Relaxed surfaces of InZnGaO4 (P21/m)

Miller indices refer to the conventional cell with roughly a = 5.7 Å, b = 3.3 Å, c = 8.9 Å, beta = 102.5°. A slab's termination, or an adsorbate's site, needn't be the most stable one. Unless it was free, the lattice is the bulk crystal's, which may come from another functional.

A (001) slab (4 Ga, 4 In, 16 O and 4 Zn atoms), relaxed in r2SCAN:
28
Lattice="3.2881 0 0 0 5.7811 0 0 0 29.6651" pbc="T T F"
O 2.466 4.445 7.11
O 0.822 1.362 7.185
Ga 2.466 0.456 7.541
Zn 0.822 3.412 7.461
O 2.466 0.476 9.45
O 0.822 3.367 9.47
In 2.466 4.308 10.5
In 0.822 1.47 10.552
O 2.466 2.412 11.589
O 0.822 5.299 11.599
Ga 0.822 5.311 13.515
Zn 2.466 2.384 13.599
O 2.466 4.435 13.823
O 0.822 1.322 13.879
O 2.466 2.507 15.786
O 0.822 5.175 15.842
Zn 0.822 1.445 16.066
Ga 2.466 4.299 16.15
O 0.822 1.417 18.077
O 2.466 4.311 18.066
In 2.466 2.359 19.113
In 0.822 5.302 19.165
O 2.466 0.463 20.196
O 0.822 3.353 20.215
Ga 0.822 3.374 22.124
Zn 2.466 0.417 22.204
O 2.466 2.467 22.48
O 0.822 5.165 22.555
